Relaxed surfaces of Ba2YBiO6 (Fm-3m)

Miller indices refer to the conventional cell with roughly a = 8.6 Å. A slab's termination, or an adsorbate's site, needn't be the most stable one. Unless it was free, the lattice is the bulk crystal's, which may come from another functional.

A (100) slab (6 Ba, 3 Bi, 18 O and 3 Y atoms), relaxed in r2SCAN with the first 10 atoms held:
30
Lattice="6.0837 0 0 0 6.0837 0 0 0 26.6161" pbc="T T F"
O 3.042 3.042 12.202
O 0 0 12.325
Ba 3.042 0 12.263
Ba 0 3.042 12.263
Bi 0 0 14.414
O 1.477 1.477 14.414
O 4.606 1.477 14.414
Y 3.042 3.042 14.414
O 1.477 4.606 14.414
O 4.606 4.606 14.414
O 0 0 7.895
O 3.042 3.042 8.01
Ba 3.042 0 8.166
Ba 0 3.042 8.166
Y 0 0 10.051
O 1.564 1.564 10.11
O 4.519 1.564 10.11
Bi 3.042 3.042 10.097
O 1.564 4.519 10.11
O 4.519 4.519 10.11
O 0 0 16.558
Ba 3.042 0 16.614
Ba 0 3.042 16.614
O 3.042 3.042 16.585
O 1.573 1.573 18.626
O 4.511 1.573 18.626
Bi 3.042 3.042 18.61
O 1.573 4.511 18.626
O 4.511 4.511 18.626
Y 0 0 18.699

A (110) slab (8 Ba, 4 Bi, 24 O and 4 Y atoms), relaxed in r2SCAN with the first 16 atoms held:
40
Lattice="6.0837 0 0 0 8.6037 0 0 0 28.0543" pbc="T T F"
Bi 0 0 12.506
O 0 2.089 12.506
Ba 3.042 2.151 12.506
Y 0 4.302 12.506
O 0 6.514 12.506
Ba 3.042 6.453 12.506
O 1.477 0 13.984
O 4.606 0 13.984
O 1.564 4.302 14.071
O 4.519 4.302 14.071
Y 3.042 0 15.548
Ba 0 2.151 15.548
O 3.042 2.212 15.548
Bi 3.042 4.302 15.548
O 3.042 6.391 15.548
Ba 0 6.453 15.548
O 1.318 4.302 8.337
O 5.189 0 8.477
Y 3.347 0 9.417
Ba 0.081 2.098 9.457
O 3.106 2.214 9.486
Bi 2.924 4.302 9.538
O 3.106 6.39 9.486
Ba 0.081 6.506 9.457
O 4.754 4.302 10.586
O 1.377 0 10.886
O 4.386 0 11.269
O 1.839 4.302 11.256
O 1.203 0 16.798
O 4.74 4.302 16.785
O 1.665 4.302 17.169
O 4.372 0 17.469
Bi 0.118 0 18.516
O 6.02 2.088 18.569
Ba 2.961 2.204 18.597
Y 5.779 4.302 18.637
Ba 2.961 6.4 18.597
O 6.02 6.515 18.569
O 3.937 4.302 19.577
O 1.724 0 19.717

A (210) slab (12 Ba, 6 Bi, 36 O and 6 Y atoms), relaxed in r2SCAN with the first 24 atoms held:
60
Lattice="8.6037 0 0 -4.3018 9.6192 0 0 0 27.343" pbc="T T F"
O 0 1.869 11.72
Ba -2.151 6.733 11.748
Ba 2.151 6.733 11.748
O 4.302 1.979 11.775
Y 0 3.848 12.71
O 2.212 3.848 12.71
Bi 4.302 3.848 12.71
O 6.391 3.848 12.71
O 4.302 8.685 12.655
O 0 8.63 12.765
O 4.302 5.717 13.644
Ba 2.151 0.962 13.672
Ba 6.453 0.962 13.672
O 0 5.826 13.699
O 4.302 2.913 14.578
O -2.089 7.695 14.633
Bi 0 7.695 14.633
O 2.089 7.695 14.633
Y 4.302 7.695 14.633
O 0 2.858 14.688
O 0 0.055 15.623
Ba -2.151 4.81 15.595
Ba 2.151 4.81 15.595
O 0 9.564 15.568
O 0.124 3.794 8.234
Ba 2.076 8.97 8.18
O 2.179 5.972 8.508
O 4.775 1.133 8.897
O -2.09 5.616 8.871
Bi 0.053 5.673 8.911
O -0.229 0.902 8.988
Y 4.342 5.854 8.97
O 0.097 7.635 9.545
Ba 2.005 2.614 9.729
Ba 6.533 2.798 9.828
O 4.275 7.638 9.957
Y 4.271 0.038 10.709
O 4.233 4.702 10.713
Bi 4.297 9.588 10.794
O 2.076 0.054 10.87
O 0.133 5.046 10.85
O 2.195 9.426 10.901
O 2.107 2.117 16.442
O 6.528 1.87 16.473
Bi 0.005 1.955 16.549
O 4.169 6.497 16.493
Y 4.332 1.886 16.634
O 0.069 6.841 16.63
O 0.027 3.905 17.386
Ba -2.231 8.745 17.515
Ba 2.297 8.929 17.614
O 4.205 3.908 17.798
O 3.829 0.791 18.446
O 0.229 1.022 18.355
Y -0.04 5.689 18.373
Bi 4.249 5.87 18.432
O -2.212 5.927 18.472
O 2.123 5.571 18.835
O 4.178 7.749 19.109
Ba 2.226 2.573 19.163

A (311) slab (16 Ba, 8 Bi, 48 O and 8 Y atoms), relaxed in r2SCAN with the first 26 atoms held:
80
Lattice="6.0837 0 0 0 20.1774 0 0 0 26.1764" pbc="T T F"
O 3.042 1.808 11.198
O 0 11.897 11.198
Y 3.042 8.254 11.791
Y 0 18.343 11.791
O 0 4.612 12.384
Ba 3.042 4.586 12.44
Ba 0 14.674 12.44
O 3.042 14.701 12.384
O 1.477 9.669 12.458
O 4.606 9.669 12.458
O 1.564 19.758 12.458
O 4.519 19.758 12.458
Bi 3.042 0.917 13.088
Bi 0 11.006 13.088
O 1.564 2.254 13.718
O 4.519 2.254 13.718
Ba 0 7.337 13.737
O 1.477 12.342 13.718
O 4.606 12.342 13.718
Ba 3.042 17.426 13.737
O 3.042 7.311 13.792
O 0 17.4 13.792
Y 0 3.669 14.385
Y 3.042 13.757 14.385
O 3.042 0.026 14.978
O 0 10.115 14.978
Bi 0 0.102 7.915
O 0.756 11.051 8.29
O 5.328 11.051 8.29
O 0 6.609 8.713
O 1.518 1.134 8.762
O 4.566 1.134 8.762
O 3.042 16.771 8.767
Ba 3.042 6.654 8.875
Ba 0 16.424 8.866
Y 3.042 2.683 9.28
Y 0 12.814 9.289
O 0 18.939 9.523
Ba 0 9.06 9.781
O 3.042 9.08 9.815
O 1.509 14.28 9.789
O 4.575 14.28 9.789
O 1.543 4.14 9.868
O 4.541 4.14 9.868
Ba 3.042 19.19 9.989
Bi 0 5.49 10.435
Bi 3.042 15.569 10.452
Ba 3.042 11.561 10.948
Ba 0 2.003 11.171
O 1.525 6.758 11.182
O 4.559 6.758 11.182
O 1.515 16.868 11.191
O 4.569 16.868 11.191
O 1.517 5.165 14.994
O 4.567 5.165 14.994
Ba 3.042 9.92 15.006
O 1.527 15.233 14.986
O 4.557 15.233 14.986
Ba 0 0.362 15.229
Bi 3.042 6.433 15.741
Bi 0 16.531 15.724
Ba 0 12.91 16.188
O 1.499 7.783 16.309
O 4.585 7.783 16.309
O 0 2.843 16.361
Ba 3.042 2.863 16.395
O 1.533 17.821 16.387
O 4.551 17.821 16.387
O 3.042 13.161 16.653
Y 0 9.24 16.896
Y 3.042 19.287 16.888
Ba 0 5.269 17.301
Ba 3.042 15.676 17.31
O 1.524 10.789 17.415
O 4.56 10.789 17.415
O 0 15.329 17.409
O 3.042 5.314 17.464
O 2.286 0.872 17.886
O 3.798 0.872 17.886
Bi 3.042 11.821 18.261
